Relaxed structures from a DFT study of these cases:
- a single Cu adatom on bare Si(100), with buckled dimers (p(2×2))
- a 2-atom Cu cluster on bare Si(100), with buckled dimers (p(2×2))
- a 3-atom Cu cluster on bare Si(100), with buckled dimers (p(2×2))
- a 4-atom Cu cluster on bare Si(100), with buckled dimers (p(2×2))
- a 5-atom Cu cluster on bare Si(100), with buckled dimers (p(2×2))
- a 6-atom Cu cluster on bare Si(100), with buckled dimers (p(2×2))

They can include metastable forms and reference structures, such as a clean host or a free molecule. Learned potentials proposed many of the starting structures, and made any amorphous part.

A slab (Cu2H16Si56), relaxed in r2SCAN+rVV10 with the first 32 atoms held:
74
Lattice="10.8715 0 0 0 10.8715 0 0 0 27.7" pbc="T T F"
H 0.814 0.798 2.007
H 6.227 0.815 2
H 1.92 1.904 2.007
H 7.338 1.927 2
H 3.515 3.532 2.007
H 8.969 3.509 2
H 4.622 4.638 2.007
H 10.08 4.621 2
H 6.25 6.233 2.007
H 0.791 6.251 2
H 7.356 7.34 2.007
H 1.903 7.362 2
H 3.533 8.945 2
H 8.951 8.968 2.007
H 4.644 10.056 2
H 10.057 10.074 2.007
Si 0 0 2.928
Si 5.436 0 2.928
Si 2.718 2.718 2.928
Si 8.154 2.718 2.928
Si 0 5.436 2.928
Si 5.436 5.436 2.928
Si 2.718 8.154 2.928
Si 8.154 8.154 2.928
Si 4.077 1.359 4.287
Si 9.513 1.359 4.287
Si 1.359 4.077 4.287
Si 6.795 4.077 4.287
Si 4.077 6.795 4.287
Si 9.513 6.795 4.287
Si 1.359 9.513 4.287
Si 6.795 9.513 4.287
Si 8.139 0.015 5.64
Si 5.449 2.705 5.643
Si 10.858 2.741 5.639
Si 8.177 5.425 5.645
Si 2.69 5.464 5.645
Si 0.037 8.117 5.648
Si 5.413 8.167 5.638
Si 2.729 10.849 5.645
Si 1.356 1.363 6.927
Si 4.072 4.083 6.908
Si 6.791 6.798 6.927
Si 9.524 9.502 6.906
Si 6.795 1.36 7.065
Si 9.576 4.136 7.069
Si 1.364 6.79 7.12
Si 4.018 9.449 7.069
Si 10.843 0.018 8.231
Si 2.69 2.758 8.228
Si 5.396 5.464 8.228
Si 8.136 8.183 8.231
Si 8.224 2.822 8.457
Si 5.332 10.801 8.457
Si 0.047 5.451 8.575
Si 2.703 8.107 8.575
Cu 7.32 0.835 9.391
Si 9.661 1.335 9.749
Si 4.024 1.469 9.684
Si 6.685 4.13 9.684
Si 6.819 9.365 9.748
Si 1.473 3.959 9.836
Si 4.195 6.681 9.836
Si 9.453 6.947 9.786
Si 1.207 9.573 9.786
Si 1.956 0.773 10.519
Si 7.381 6.198 10.52
Si 3.405 4.749 10.99
Si 10.138 8.888 10.968
Si 5.18 2.974 11.095
Si 0.387 2.334 11.196
Si 5.82 7.768 11.196
Si 8.399 10.626 11.171
Cu 6.771 1.383 11.822

A slab (Cu2H16Si56), relaxed in r2SCAN+rVV10 with the first 32 atoms held:
74
Lattice="10.8715 0 0 0 10.8715 0 0 0 27.7" pbc="T T F"
H 0.814 0.798 2.007
H 6.227 0.815 2
H 1.92 1.904 2.007
H 7.338 1.927 2
H 3.515 3.532 2.007
H 8.969 3.509 2
H 4.622 4.638 2.007
H 10.08 4.621 2
H 6.25 6.233 2.007
H 0.791 6.251 2
H 7.356 7.34 2.007
H 1.903 7.362 2
H 3.533 8.945 2
H 8.951 8.968 2.007
H 4.644 10.056 2
H 10.057 10.074 2.007
Si 0 0 2.928
Si 5.436 0 2.928
Si 2.718 2.718 2.928
Si 8.154 2.718 2.928
Si 0 5.436 2.928
Si 5.436 5.436 2.928
Si 2.718 8.154 2.928
Si 8.154 8.154 2.928
Si 4.077 1.359 4.287
Si 9.513 1.359 4.287
Si 1.359 4.077 4.287
Si 6.795 4.077 4.287
Si 4.077 6.795 4.287
Si 9.513 6.795 4.287
Si 1.359 9.513 4.287
Si 6.795 9.513 4.287
Si 8.14 0.007 5.644
Si 5.456 2.687 5.638
Si 10.848 2.742 5.641
Si 2.712 5.449 5.644
Si 8.158 5.432 5.647
Si 0.032 8.134 5.639
Si 5.399 8.191 5.649
Si 2.747 10.843 5.642
Si 1.36 1.358 6.889
Si 4.1 4.075 6.926
Si 6.774 6.816 6.925
Si 9.515 9.49 6.927
Si 6.74 1.292 7.067
Si 9.503 4.087 7.068
Si 1.427 6.85 7.067
Si 4.069 9.52 7.118
Si 2.72 2.697 8.215
Si 0.022 10.87 8.216
Si 5.446 5.431 8.258
Si 8.159 8.144 8.258
Si 8.064 2.633 8.457
Si 0.086 5.526 8.457
Si 2.76 8.172 8.57
Si 5.417 10.83 8.57
Cu 8.983 4.607 9.401
Si 9.595 1.312 9.678
Si 1.406 3.995 9.678
Si 4.025 1.5 9.808
Si 6.642 4.121 9.757
Si 4.288 6.79 9.84
Si 9.469 6.947 9.757
Si 6.8 9.302 9.84
Si 1.218 9.564 9.808
Si 3.47 4.731 10.506
Si 8.858 10.12 10.506
Si 1.944 0.774 10.643
Si 0.227 2.491 11.096
Si 5.025 3.144 11.214
Si 7.877 5.713 11.164
Si 10.446 8.565 11.214
Si 6.058 7.532 11.321
Cu 9.493 4.097 11.823

A slab (Cu2H16Si56), relaxed in PBEsol with the first 32 atoms held:
74
Lattice="10.8715 0 0 0 10.8715 0 0 0 27.7" pbc="T T F"
H 0.814 0.798 2.007
H 6.227 0.815 2
H 1.92 1.904 2.007
H 7.338 1.927 2
H 3.515 3.532 2.007
H 8.969 3.509 2
H 4.622 4.638 2.007
H 10.08 4.621 2
H 6.25 6.233 2.007
H 0.791 6.251 2
H 7.356 7.34 2.007
H 1.903 7.362 2
H 3.533 8.945 2
H 8.951 8.968 2.007
H 4.644 10.056 2
H 10.057 10.074 2.007
Si 0 0 2.928
Si 5.436 0 2.928
Si 2.718 2.718 2.928
Si 8.154 2.718 2.928
Si 0 5.436 2.928
Si 5.436 5.436 2.928
Si 2.718 8.154 2.928
Si 8.154 8.154 2.928
Si 4.077 1.359 4.287
Si 9.513 1.359 4.287
Si 1.359 4.077 4.287
Si 6.795 4.077 4.287
Si 4.077 6.795 4.287
Si 9.513 6.795 4.287
Si 1.359 9.513 4.287
Si 6.795 9.513 4.287
Si 2.735 0.004 5.647
Si 8.136 0.013 5.643
Si 5.482 2.664 5.634
Si 10.838 2.746 5.644
Si 2.706 5.447 5.634
Si 8.18 5.408 5.635
Si 0.028 8.115 5.636
Si 5.409 8.193 5.64
Si 1.354 1.388 6.936
Si 4.089 4.037 6.882
Si 6.803 6.802 6.892
Si 9.511 9.492 6.91
Si 6.814 1.345 7.101
Si 9.471 4.049 7.089
Si 1.364 6.776 7.066
Si 4.105 9.572 7.075
Si 10.848 0.008 8.216
Si 5.463 5.399 8.158
Si 8.112 8.173 8.248
Si 2.703 2.772 8.263
Si 10.848 5.404 8.438
Si 2.742 8.184 8.389
Si 5.472 0.031 8.545
Si 8.16 2.657 8.545
Si 4.199 6.753 9.534
Si 1.32 3.966 9.737
Si 9.514 6.902 9.678
Si 1.27 9.522 9.654
Si 9.654 1.255 9.807
Si 4.051 1.524 9.789
Si 6.653 4.09 9.756
Si 6.896 9.443 9.821
Si 1.961 0.745 10.414
Si 7.463 6.138 10.458
Si 2.949 5.23 10.874
Si 8.863 10.191 10.933
Si 4.7 3.482 10.956
Si 5.843 7.72 11.048
Si 10.607 8.451 11.092
Si 0.417 2.298 11.173
Cu 1.448 6.968 11.73
Cu 3.874 7.03 11.947

A slab (Cu2H16Si56), relaxed in rev-vdW-DF2 with the first 32 atoms held:
74
Lattice="10.8715 0 0 0 10.8715 0 0 0 27.7" pbc="T T F"
H 0.814 0.798 2.007
H 6.227 0.815 2
H 1.92 1.904 2.007
H 7.338 1.927 2
H 3.515 3.532 2.007
H 8.969 3.509 2
H 4.622 4.638 2.007
H 10.08 4.621 2
H 6.25 6.233 2.007
H 0.791 6.251 2
H 7.356 7.34 2.007
H 1.903 7.362 2
H 3.533 8.945 2
H 8.951 8.968 2.007
H 4.644 10.056 2
H 10.057 10.074 2.007
Si 0 0 2.928
Si 5.436 0 2.928
Si 2.718 2.718 2.928
Si 8.154 2.718 2.928
Si 0 5.436 2.928
Si 5.436 5.436 2.928
Si 2.718 8.154 2.928
Si 8.154 8.154 2.928
Si 4.077 1.359 4.287
Si 9.513 1.359 4.287
Si 1.359 4.077 4.287
Si 6.795 4.077 4.287
Si 4.077 6.795 4.287
Si 9.513 6.795 4.287
Si 1.359 9.513 4.287
Si 6.795 9.513 4.287
Si 5.481 2.666 5.648
Si 0.029 8.116 5.648
Si 2.733 0.005 5.662
Si 8.136 0.012 5.656
Si 10.839 2.746 5.658
Si 2.709 5.445 5.651
Si 8.175 5.413 5.652
Si 5.409 8.191 5.654
Si 4.094 4.038 6.914
Si 6.799 6.804 6.928
Si 9.516 9.495 6.932
Si 1.352 1.387 6.964
Si 6.812 1.345 7.125
Si 9.475 4.053 7.113
Si 1.365 6.779 7.09
Si 4.1 9.566 7.1
Si 5.456 5.405 8.211
Si 10.846 0.009 8.256
Si 2.704 2.77 8.3
Si 8.116 8.181 8.281
Si 2.739 8.185 8.436
Si 10.851 5.407 8.477
Si 5.465 0.03 8.58
Si 8.16 2.661 8.579
Si 4.181 6.744 9.603
Si 9.509 6.902 9.726
Si 1.263 9.525 9.712
Si 4.046 1.521 9.843
Si 1.335 3.976 9.791
Si 6.65 4.082 9.813
Si 9.644 1.249 9.859
Si 6.902 9.454 9.869
Si 1.968 0.733 10.533
Si 7.483 6.111 10.564
Si 2.966 5.22 10.969
Si 4.734 3.439 11.082
Si 5.845 7.719 11.091
Si 8.831 10.222 11.056
Si 0.402 2.315 11.238
Si 10.606 8.442 11.165
Cu 1.435 6.939 11.904
Cu 3.9 7.024 12.093

A slab (Cu2H16Si56), relaxed in PBEsol with the first 32 atoms held:
74
Lattice="10.8715 0 0 0 10.8715 0 0 0 27.7" pbc="T T F"
H 0.814 0.798 2.007
H 6.227 0.815 2
H 1.92 1.904 2.007
H 7.338 1.927 2
H 3.515 3.532 2.007
H 8.969 3.509 2
H 4.622 4.638 2.007
H 10.08 4.621 2
H 6.25 6.233 2.007
H 0.791 6.251 2
H 7.356 7.34 2.007
H 1.903 7.362 2
H 3.533 8.945 2
H 8.951 8.968 2.007
H 4.644 10.056 2
H 10.057 10.074 2.007
Si 0 0 2.928
Si 5.436 0 2.928
Si 2.718 2.718 2.928
Si 8.154 2.718 2.928
Si 0 5.436 2.928
Si 5.436 5.436 2.928
Si 2.718 8.154 2.928
Si 8.154 8.154 2.928
Si 4.077 1.359 4.287
Si 9.513 1.359 4.287
Si 1.359 4.077 4.287
Si 6.795 4.077 4.287
Si 4.077 6.795 4.287
Si 9.513 6.795 4.287
Si 1.359 9.513 4.287
Si 6.795 9.513 4.287
Si 8.152 0.003 5.643
Si 5.461 2.693 5.638
Si 10.854 2.747 5.633
Si 8.171 5.428 5.639
Si 2.688 5.466 5.637
Si 0.039 8.115 5.649
Si 5.407 8.171 5.633
Si 2.726 10.854 5.639
Si 1.337 1.354 6.919
Si 4.075 4.079 6.883
Si 6.799 6.817 6.919
Si 9.533 9.492 6.927
Si 6.807 1.347 7.058
Si 9.578 4.149 7.055
Si 1.37 6.784 7.112
Si 4.005 9.448 7.055
Si 2.714 2.739 8.204
Si 5.415 5.44 8.204
Si 10.862 0.007 8.259
Si 8.146 8.164 8.259
Si 8.255 2.802 8.437
Si 5.352 10.771 8.437
Si 0.026 5.474 8.561
Si 2.68 8.128 8.561
Cu 7.328 0.826 9.369
Si 4.038 1.435 9.648
Si 6.719 4.117 9.648
Si 9.671 1.328 9.754
Si 1.402 3.921 9.797
Si 4.234 6.752 9.797
Si 9.521 7.004 9.834
Si 6.826 9.354 9.754
Si 1.15 9.505 9.834
Si 1.948 0.72 10.44
Si 7.434 6.206 10.44
Si 3.509 4.645 10.575
Si 5.212 2.942 11.063
Si 8.419 10.607 11.149
Si 0.41 2.293 11.236
Si 5.861 7.744 11.237
Si 10.226 8.8 11.302
Cu 6.803 1.352 11.771

A slab (Cu2H16Si56), relaxed in rev-vdW-DF2 with the first 32 atoms held:
74
Lattice="10.8715 0 0 0 10.8715 0 0 0 27.7" pbc="T T F"
H 0.814 0.798 2.007
H 6.227 0.815 2
H 1.92 1.904 2.007
H 7.338 1.927 2
H 3.515 3.532 2.007
H 8.969 3.509 2
H 4.622 4.638 2.007
H 10.08 4.621 2
H 6.25 6.233 2.007
H 0.791 6.251 2
H 7.356 7.34 2.007
H 1.903 7.362 2
H 3.533 8.945 2
H 8.951 8.968 2.007
H 4.644 10.056 2
H 10.057 10.074 2.007
Si 0 0 2.928
Si 5.436 0 2.928
Si 2.718 2.718 2.928
Si 8.154 2.718 2.928
Si 0 5.436 2.928
Si 5.436 5.436 2.928
Si 2.718 8.154 2.928
Si 8.154 8.154 2.928
Si 4.077 1.359 4.287
Si 9.513 1.359 4.287
Si 1.359 4.077 4.287
Si 6.795 4.077 4.287
Si 4.077 6.795 4.287
Si 9.513 6.795 4.287
Si 1.359 9.513 4.287
Si 6.795 9.513 4.287
Si 10.861 2.738 5.648
Si 5.416 8.164 5.648
Si 8.14 0.014 5.654
Si 5.45 2.704 5.654
Si 8.176 5.427 5.655
Si 2.689 5.465 5.653
Si 0.035 8.119 5.66
Si 2.727 10.85 5.655
Si 4.069 4.085 6.923
Si 9.524 9.502 6.934
Si 1.354 1.359 6.952
Si 6.795 6.8 6.952
Si 6.795 1.359 7.087
Si 9.581 4.138 7.078
Si 1.364 6.79 7.135
Si 4.016 9.444 7.078
Si 10.839 0.018 8.273
Si 2.693 2.758 8.255
Si 5.396 5.46 8.254
Si 8.136 8.187 8.273
Si 8.235 2.822 8.479
Si 5.332 10.791 8.478
Si 0.049 5.447 8.595
Si 2.707 8.105 8.595
Cu 7.307 0.847 9.46
Si 4.029 1.464 9.71
Si 6.69 4.125 9.71
Si 9.665 1.341 9.803
Si 9.461 6.936 9.826
Si 6.813 9.36 9.803
Si 1.218 9.565 9.826
Si 1.459 3.951 9.87
Si 4.203 6.695 9.869
Si 1.959 0.773 10.569
Si 7.381 6.195 10.569
Si 3.405 4.749 11.012
Si 10.161 8.865 11.041
Si 5.192 2.962 11.138
Si 8.403 10.622 11.244
Si 0.379 2.347 11.287
Si 5.807 7.775 11.288
Cu 6.774 1.38 11.927

A slab (Cu3H16Si56, net moment 1 μB), relaxed in r2SCAN+rVV10 with the first 32 atoms held:
75
Lattice="10.8715 0 0 0 10.8715 0 0 0 27.7" pbc="T T F"
H 0.814 0.798 2.007
H 6.227 0.815 2
H 1.92 1.904 2.007
H 7.338 1.927 2
H 3.515 3.532 2.007
H 8.969 3.509 2
H 4.622 4.638 2.007
H 10.08 4.621 2
H 6.25 6.233 2.007
H 0.791 6.251 2
H 7.356 7.34 2.007
H 1.903 7.362 2
H 3.533 8.945 2
H 8.951 8.968 2.007
H 4.644 10.056 2
H 10.057 10.074 2.007
Si 0 0 2.928
Si 5.436 0 2.928
Si 2.718 2.718 2.928
Si 8.154 2.718 2.928
Si 0 5.436 2.928
Si 5.436 5.436 2.928
Si 2.718 8.154 2.928
Si 8.154 8.154 2.928
Si 4.077 1.359 4.287
Si 9.513 1.359 4.287
Si 1.359 4.077 4.287
Si 6.795 4.077 4.287
Si 4.077 6.795 4.287
Si 9.513 6.795 4.287
Si 1.359 9.513 4.287
Si 6.795 9.513 4.287
Si 8.146 0.006 5.649
Si 5.454 2.695 5.644
Si 2.679 5.46 5.646
Si 5.405 8.184 5.647
Si 2.741 10.85 5.649
Si 10.859 2.751 5.652
Si 8.182 5.429 5.652
Si 0.025 8.112 5.655
Si 1.372 1.361 6.927
Si 4.051 4.074 6.907
Si 6.807 6.833 6.922
Si 9.518 9.485 6.935
Si 6.795 1.347 7.062
Si 9.561 4.129 7.09
Si 1.355 6.781 7.115
Si 4.04 9.48 7.097
Si 5.423 5.452 8.177
Si 0.041 10.839 8.225
Si 2.704 2.736 8.282
Si 8.185 8.124 8.313
Si 8.185 2.73 8.386
Si 5.417 10.836 8.448
Si 0.019 5.484 8.596
Si 2.677 8.141 8.553
Si 9.615 1.307 9.584
Si 6.757 4.173 9.566
Si 4.054 1.406 9.726
Si 1.452 4.001 9.835
Si 4.116 6.648 9.771
Si 1.133 9.461 9.848
Si 6.875 9.518 9.762
Si 9.497 6.968 9.883
Si 2.001 0.621 10.542
Si 6.156 7.436 10.559
Si 5.203 3.054 10.983
Si 3.397 4.75 10.993
Si 8.584 10.572 11.004
Si 0.4 2.281 11.075
Si 7.78 5.794 11.06
Si 10.304 8.701 11.373
Cu 6.892 1.374 11.748
Cu 9.244 1.753 11.978
Cu 7.234 3.752 11.951

A slab (Cu3H16Si56, net moment 1 μB), relaxed in r2SCAN+rVV10 with the first 32 atoms held:
75
Lattice="10.8715 0 0 0 10.8715 0 0 0 27.7" pbc="T T F"
H 0.814 0.798 2.007
H 6.227 0.815 2
H 1.92 1.904 2.007
H 7.338 1.927 2
H 3.515 3.532 2.007
H 8.969 3.509 2
H 4.622 4.638 2.007
H 10.08 4.621 2
H 6.25 6.233 2.007
H 0.791 6.251 2
H 7.356 7.34 2.007
H 1.903 7.362 2
H 3.533 8.945 2
H 8.951 8.968 2.007
H 4.644 10.056 2
H 10.057 10.074 2.007
Si 0 0 2.928
Si 5.436 0 2.928
Si 2.718 2.718 2.928
Si 8.154 2.718 2.928
Si 0 5.436 2.928
Si 5.436 5.436 2.928
Si 2.718 8.154 2.928
Si 8.154 8.154 2.928
Si 4.077 1.359 4.287
Si 9.513 1.359 4.287
Si 1.359 4.077 4.287
Si 6.795 4.077 4.287
Si 4.077 6.795 4.287
Si 9.513 6.795 4.287
Si 1.359 9.513 4.287
Si 6.795 9.513 4.287
Si 8.13 0.024 5.643
Si 5.465 2.69 5.644
Si 10.845 2.737 5.64
Si 8.161 5.423 5.64
Si 2.718 5.456 5.65
Si 0.036 8.136 5.644
Si 5.393 8.188 5.643
Si 2.736 10.839 5.645
Si 1.356 1.348 6.911
Si 4.109 4.076 6.933
Si 6.756 6.796 6.911
Si 9.525 9.531 6.914
Si 6.767 1.325 7.093
Si 9.495 4.073 7.061
Si 1.411 6.832 7.078
Si 4.068 9.516 7.112
Si 2.755 2.676 8.196
Si 8.137 8.167 8.18
Si 5.443 5.443 8.29
Si 0.027 10.852 8.271
Si 0.03 5.447 8.377
Si 8.113 2.699 8.455
Si 5.401 10.864 8.549
Si 2.756 8.177 8.57
Si 1.481 4.028 9.558
Si 9.479 6.894 9.563
Si 9.58 1.345 9.723
Si 3.958 1.453 9.81
Si 6.733 4.117 9.752
Si 4.174 6.694 9.834
Si 6.821 9.35 9.778
Si 1.297 9.621 9.828
Si 8.858 10.149 10.54
Si 4.853 3.304 10.938
Si 2.068 0.67 11
Si 0.364 2.474 10.974
Si 3.113 4.981 11.045
Si 7.939 5.752 10.965
Si 6.121 7.445 11.001
Si 10.476 8.535 11.062
Cu 9.573 4.093 11.788
Cu 1.047 4.566 11.923
Cu 10.025 6.445 11.892

A slab (Cu3H16Si56, net moment 1 μB), relaxed in r2SCAN+rVV10 with the first 32 atoms held:
75
Lattice="10.8715 0 0 0 10.8715 0 0 0 27.7" pbc="T T F"
H 0.814 0.798 2.007
H 6.227 0.815 2
H 1.92 1.904 2.007
H 7.338 1.927 2
H 3.515 3.532 2.007
H 8.969 3.509 2
H 4.622 4.638 2.007
H 10.08 4.621 2
H 6.25 6.233 2.007
H 0.791 6.251 2
H 7.356 7.34 2.007
H 1.903 7.362 2
H 3.533 8.945 2
H 8.951 8.968 2.007
H 4.644 10.056 2
H 10.057 10.074 2.007
Si 0 0 2.928
Si 5.436 0 2.928
Si 2.718 2.718 2.928
Si 8.154 2.718 2.928
Si 0 5.436 2.928
Si 5.436 5.436 2.928
Si 2.718 8.154 2.928
Si 8.154 8.154 2.928
Si 4.077 1.359 4.287
Si 9.513 1.359 4.287
Si 1.359 4.077 4.287
Si 6.795 4.077 4.287
Si 4.077 6.795 4.287
Si 9.513 6.795 4.287
Si 1.359 9.513 4.287
Si 6.795 9.513 4.287
Si 8.156 0.019 5.647
Si 5.462 2.704 5.638
Si 10.829 2.755 5.648
Si 8.18 5.405 5.649
Si 2.693 5.457 5.641
Si 0.015 8.132 5.639
Si 5.428 8.152 5.644
Si 2.726 10.864 5.641
Si 1.329 1.368 6.915
Si 4.078 4.082 6.913
Si 6.798 6.776 6.927
Si 9.534 9.511 6.94
Si 4.077 9.505 7.044
Si 6.87 1.427 7.059
Si 9.508 4.086 7.123
Si 1.29 6.737 7.07
Si 2.686 2.749 8.204
Si 8.183 8.116 8.226
Si 5.471 5.381 8.253
Si 0.03 10.857 8.277
Si 5.543 0.054 8.406
Si 2.65 8.044 8.461
Si 8.2 2.739 8.581
Si 10.828 5.422 8.582
Cu 3.501 10.074 9.338
Si 4.051 1.526 9.606
Si 4.182 6.738 9.692
Si 6.85 9.413 9.669
Si 9.728 1.347 9.833
Si 1.34 3.871 9.819
Si 6.738 4.191 9.845
Si 9.396 6.918 9.831
Si 1.193 9.49 9.787
Si 3.377 4.711 10.521
Si 8.912 10.153 10.502
Si 7.483 6.134 11.015
Si 2.358 0.356 11.062
Si 5.031 3.153 11.119
Si 5.697 7.913 11.095
Si 10.433 8.545 11.225
Si 0.577 2.145 11.32
Cu 4.155 9.613 11.776
Cu 4.266 1.2 11.998

A slab (Cu3H16Si56, net moment 1 μB), relaxed in PBEsol with the first 32 atoms held:
75
Lattice="10.8715 0 0 0 10.8715 0 0 0 27.7" pbc="T T F"
H 0.814 0.798 2.007
H 6.227 0.815 2
H 1.92 1.904 2.007
H 7.338 1.927 2
H 3.515 3.532 2.007
H 8.969 3.509 2
H 4.622 4.638 2.007
H 10.08 4.621 2
H 6.25 6.233 2.007
H 0.791 6.251 2
H 7.356 7.34 2.007
H 1.903 7.362 2
H 3.533 8.945 2
H 8.951 8.968 2.007
H 4.644 10.056 2
H 10.057 10.074 2.007
Si 0 0 2.928
Si 5.436 0 2.928
Si 2.718 2.718 2.928
Si 8.154 2.718 2.928
Si 0 5.436 2.928
Si 5.436 5.436 2.928
Si 2.718 8.154 2.928
Si 8.154 8.154 2.928
Si 4.077 1.359 4.287
Si 9.513 1.359 4.287
Si 1.359 4.077 4.287
Si 6.795 4.077 4.287
Si 4.077 6.795 4.287
Si 9.513 6.795 4.287
Si 1.359 9.513 4.287
Si 6.795 9.513 4.287
Si 8.128 0.023 5.641
Si 5.466 2.689 5.642
Si 10.861 2.725 5.639
Si 8.168 5.415 5.633
Si 2.71 5.462 5.645
Si 0.035 8.14 5.644
Si 5.391 8.187 5.633
Si 2.742 10.833 5.644
Si 1.367 1.335 6.926
Si 4.102 4.079 6.922
Si 6.766 6.799 6.889
Si 9.538 9.549 6.918
Si 9.505 4.059 7.044
Si 6.756 1.314 7.088
Si 1.413 6.842 7.077
Si 4.07 9.504 7.105
Si 2.776 2.675 8.216
Si 8.134 8.178 8.159
Si 5.436 5.459 8.263
Si 0.034 10.851 8.304
Si 8.133 2.672 8.425
Si 0.028 5.439 8.355
Si 5.388 10.857 8.543
Si 2.735 8.205 8.572
Si 1.464 4.021 9.546
Si 9.469 6.881 9.522
Si 6.764 4.113 9.692
Si 9.593 1.368 9.753
Si 4.175 6.721 9.805
Si 6.828 9.354 9.761
Si 3.824 1.284 9.856
Si 1.347 9.691 9.867
Si 4.692 3.335 10.478
Si 8.89 10.132 10.499
Si 7.94 5.738 10.949
Si 6.145 7.425 10.945
Si 0.438 2.42 10.981
Si 3.117 5.008 11.017
Si 10.509 8.494 10.992
Si 2.126 0.545 11.384
Cu 9.594 4.056 11.651
Cu 10.046 6.408 11.844
Cu 1.048 4.551 11.879

A slab (Cu3H16Si56, net moment 1 μB), relaxed in rev-vdW-DF2 with the first 32 atoms held:
75
Lattice="10.8715 0 0 0 10.8715 0 0 0 27.7" pbc="T T F"
H 0.814 0.798 2.007
H 6.227 0.815 2
H 1.92 1.904 2.007
H 7.338 1.927 2
H 3.515 3.532 2.007
H 8.969 3.509 2
H 4.622 4.638 2.007
H 10.08 4.621 2
H 6.25 6.233 2.007
H 0.791 6.251 2
H 7.356 7.34 2.007
H 1.903 7.362 2
H 3.533 8.945 2
H 8.951 8.968 2.007
H 4.644 10.056 2
H 10.057 10.074 2.007
Si 0 0 2.928
Si 5.436 0 2.928
Si 2.718 2.718 2.928
Si 8.154 2.718 2.928
Si 0 5.436 2.928
Si 5.436 5.436 2.928
Si 2.718 8.154 2.928
Si 8.154 8.154 2.928
Si 4.077 1.359 4.287
Si 9.513 1.359 4.287
Si 1.359 4.077 4.287
Si 6.795 4.077 4.287
Si 4.077 6.795 4.287
Si 9.513 6.795 4.287
Si 1.359 9.513 4.287
Si 6.795 9.513 4.287
Si 10.858 2.729 5.65
Si 8.166 5.418 5.646
Si 5.39 8.187 5.647
Si 8.128 0.024 5.655
Si 5.461 2.694 5.655
Si 2.709 5.462 5.659
Si 0.031 8.143 5.657
Si 2.739 10.837 5.654
Si 1.364 1.339 6.944
Si 6.763 6.8 6.914
Si 9.531 9.547 6.945
Si 4.092 4.077 6.951
Si 6.759 1.324 7.108
Si 9.506 4.067 7.068
Si 1.404 6.839 7.099
Si 4.067 9.508 7.124
Si 8.136 8.168 8.202
Si 2.76 2.678 8.255
Si 5.43 5.459 8.298
Si 0.039 10.848 8.329
Si 0.026 5.442 8.403
Si 8.137 2.681 8.461
Si 2.726 8.206 8.598
Si 5.389 10.865 8.57
Si 1.445 4.011 9.61
Si 9.462 6.876 9.592
Si 6.775 4.128 9.746
Si 9.602 1.373 9.787
Si 4.169 6.734 9.848
Si 6.82 9.361 9.805
Si 3.836 1.295 9.896
Si 1.355 9.703 9.906
Si 4.721 3.332 10.57
Si 8.866 10.16 10.584
Si 7.93 5.756 11.04
Si 10.505 8.512 11.045
Si 0.428 2.421 11.068
Si 3.113 5.009 11.061
Si 6.103 7.47 11.055
Si 2.165 0.52 11.471
Cu 9.59 4.074 11.808
Cu 1.08 4.552 12.043
Cu 10.034 6.461 12.006

A slab (Cu3H16Si56, net moment 1 μB), relaxed in PBEsol with the first 32 atoms held:
75
Lattice="10.8715 0 0 0 10.8715 0 0 0 27.7" pbc="T T F"
H 0.814 0.798 2.007
H 6.227 0.815 2
H 1.92 1.904 2.007
H 7.338 1.927 2
H 3.515 3.532 2.007
H 8.969 3.509 2
H 4.622 4.638 2.007
H 10.08 4.621 2
H 6.25 6.233 2.007
H 0.791 6.251 2
H 7.356 7.34 2.007
H 1.903 7.362 2
H 3.533 8.945 2
H 8.951 8.968 2.007
H 4.644 10.056 2
H 10.057 10.074 2.007
Si 0 0 2.928
Si 5.436 0 2.928
Si 2.718 2.718 2.928
Si 8.154 2.718 2.928
Si 0 5.436 2.928
Si 5.436 5.436 2.928
Si 2.718 8.154 2.928
Si 8.154 8.154 2.928
Si 4.077 1.359 4.287
Si 9.513 1.359 4.287
Si 1.359 4.077 4.287
Si 6.795 4.077 4.287
Si 4.077 6.795 4.287
Si 9.513 6.795 4.287
Si 1.359 9.513 4.287
Si 6.795 9.513 4.287
Si 8.156 0.02 5.645
Si 5.461 2.706 5.634
Si 10.826 2.757 5.645
Si 8.181 5.404 5.644
Si 2.691 5.46 5.636
Si 0.014 8.133 5.636
Si 5.428 8.151 5.641
Si 2.726 10.863 5.636
Si 1.329 1.365 6.906
Si 4.074 4.083 6.907
Si 6.799 6.772 6.922
Si 9.536 9.514 6.939
Si 6.876 1.437 7.05
Si 4.076 9.506 7.034
Si 9.507 4.089 7.116
Si 1.284 6.734 7.062
Si 2.679 2.751 8.192
Si 5.469 5.381 8.249
Si 8.181 8.118 8.219
Si 0.035 10.858 8.275
Si 5.542 0.058 8.382
Si 2.647 8.046 8.442
Si 8.204 2.744 8.573
Si 10.825 5.422 8.573
Cu 3.504 10.074 9.323
Si 4.061 1.534 9.583
Si 6.84 9.422 9.648
Si 4.179 6.749 9.676
Si 9.74 1.361 9.822
Si 1.327 3.861 9.803
Si 6.74 4.19 9.835
Si 9.408 6.929 9.821
Si 1.189 9.476 9.777
Si 8.928 10.147 10.431
Si 3.382 4.7 10.457
Si 2.357 0.357 11.036
Si 7.46 6.167 10.959
Si 5.03 3.158 11.107
Si 5.685 7.932 11.079
Si 10.43 8.55 11.232
Si 0.594 2.134 11.313
Cu 4.173 9.636 11.729
Cu 4.252 1.213 11.979
